Relaxed structures: Fm-3m ThO2(111) on P63/mmc MoSe2(0001)

3 cells of ThO2(111) on 4 of MoSe2(0001), with [11-2] along [11-20]; the film is strained by −3.3% and −3.3% in the plane and +3.9% along its normal. The learned potential PET-MAD placed the film on the substrate, for up to three pairs of terminations. DFT then relaxed up to 6 Å on each side of the interface, with the rest of the substrate held and the rest of the film rigid, and the same atoms of each slab alone.

The interface (16 Mo, 36 O, 32 Se and 18 Th atoms), relaxed in r2SCAN+rVV10:
102
Lattice="6.6199 0 0 -3.31 5.733 0 0 0 57.6" pbc="T T F"
Se 1.66 0.955 6.648
Se 4.97 0.955 6.648
Se 0.005 3.822 6.648
Se 3.315 3.822 6.648
Mo 0.003 1.91 8.303
Mo 3.313 1.91 8.303
Mo -1.652 4.777 8.303
Mo 1.658 4.777 8.303
Se 1.657 0.954 9.952
Se 4.967 0.954 9.952
Se 0.002 3.821 9.952
Se 3.312 3.821 9.952
Se 0 1.911 13.237
Se 3.31 1.911 13.237
Se -1.655 4.777 13.237
Se 1.655 4.777 13.237
Mo 1.655 0.956 14.896
Mo 4.965 0.956 14.896
Mo 0 3.822 14.896
Mo 3.31 3.822 14.896
Se 0 1.911 16.555
Se 3.31 1.911 16.555
Se -1.655 4.777 16.555
Se 1.655 4.777 16.555
Se 1.655 0.956 19.799
Se 4.965 0.956 19.799
Se 0 3.822 19.799
Se 3.31 3.822 19.799
Mo 0 1.911 21.459
Mo 3.31 1.911 21.459
Mo -1.655 4.777 21.459
Mo 1.655 4.777 21.459
Se 1.655 0.956 23.118
Se 4.965 0.956 23.118
Se 0 3.822 23.118
Se 3.31 3.822 23.118
Se -0.002 1.895 26.359
Se 3.311 1.907 26.36
Se -1.644 4.769 26.357
Se 1.66 4.768 26.359
Mo 1.658 0.949 28.013
Mo 4.96 0.944 28.018
Mo 0.01 3.806 28.013
Mo 3.317 3.819 28.014
Se -0.008 1.888 29.671
Se 3.308 1.914 29.674
Se -1.635 4.771 29.656
Se 1.661 4.767 29.676
O 4.313 0.811 32.642
O 1.005 2.734 32.642
O -2.324 4.636 32.659
Th -0.106 0.817 33.469
Th 3.205 2.725 33.466
Th -0.1 4.638 33.473
O 2.104 0.816 34.333
O -1.204 2.726 34.333
O 2.097 4.639 34.34
O -0.103 0.816 35.91
O 3.207 2.727 35.91
O -0.106 4.638 35.911
Th 2.103 0.816 36.777
Th -1.207 2.726 36.777
Th 2.103 4.638 36.777
O 4.31 0.815 37.634
O 1 2.727 37.634
O -2.31 4.638 37.634
O 2.103 0.815 39.258
O -1.207 2.726 39.258
O 2.103 4.637 39.258
Th 4.311 0.816 40.121
Th 1.001 2.727 40.121
Th -2.309 4.638 40.121
O -0.103 0.816 40.982
O 3.207 2.727 40.982
O -0.103 4.638 40.982
O 4.31 0.815 42.612
O 1 2.726 42.612
O -2.31 4.637 42.612
Th -0.103 0.816 43.474
Th 3.207 2.727 43.474
Th -0.103 4.638 43.474
O 2.104 0.816 44.335
O -1.206 2.727 44.335
O 2.104 4.638 44.335
O -0.103 0.815 45.965
O 3.207 2.726 45.965
O -0.103 4.637 45.965
Th 2.103 0.815 46.839
Th -1.207 2.726 46.839
Th 2.103 4.637 46.839
O 4.311 0.815 47.707
O 1.001 2.726 47.707
O -2.309 4.637 47.707
O 2.105 0.817 49.234
O -1.205 2.728 49.234
O 2.105 4.639 49.234
Th 4.313 0.815 50.123
Th 1.003 2.726 50.123
Th -2.307 4.637 50.123
O -0.103 0.816 50.943
O 3.207 2.727 50.943
O -0.103 4.638 50.943

The strained slab of Fm-3m ThO2(111) alone (36 O and 18 Th atoms), relaxed in r2SCAN+rVV10:
54
Lattice="6.6199 0 0 -3.31 5.733 0 0 0 32" pbc="T T F"
O 4.313 0.808 6.837
O 1.003 2.719 6.837
O -2.307 4.63 6.837
Th -0.1 0.808 7.675
Th 3.21 2.719 7.675
Th -0.1 4.63 7.675
O 2.106 0.808 8.541
O -1.204 2.719 8.541
O 2.106 4.63 8.541
O -0.1 0.809 10.121
O 3.21 2.72 10.121
O -0.1 4.631 10.121
Th 2.106 0.809 10.989
Th -1.204 2.72 10.989
Th 2.106 4.631 10.989
O 4.313 0.809 11.845
O 1.003 2.72 11.845
O -2.307 4.631 11.845
O 2.106 0.809 13.466
O -1.204 2.72 13.466
O 2.106 4.631 13.466
Th 4.314 0.81 14.329
Th 1.004 2.721 14.329
Th -2.306 4.632 14.329
O -0.1 0.81 15.19
O 3.21 2.721 15.19
O -0.1 4.632 15.19
O 4.313 0.809 16.819
O 1.003 2.72 16.819
O -2.307 4.631 16.819
Th -0.1 0.81 17.682
Th 3.21 2.721 17.682
Th -0.1 4.632 17.682
O 2.106 0.81 18.543
O -1.204 2.721 18.543
O 2.106 4.632 18.543
O -0.101 0.809 20.173
O 3.209 2.72 20.173
O -0.101 4.631 20.173
Th 2.106 0.809 21.047
Th -1.204 2.72 21.047
Th 2.106 4.631 21.047
O 4.314 0.809 21.914
O 1.004 2.72 21.914
O -2.306 4.631 21.914
O 2.108 0.81 23.442
O -1.202 2.721 23.442
O 2.108 4.633 23.442
Th 4.316 0.809 24.331
Th 1.006 2.72 24.331
Th -2.304 4.631 24.331
O -0.1 0.81 25.151
O 3.21 2.721 25.151
O -0.1 4.632 25.151
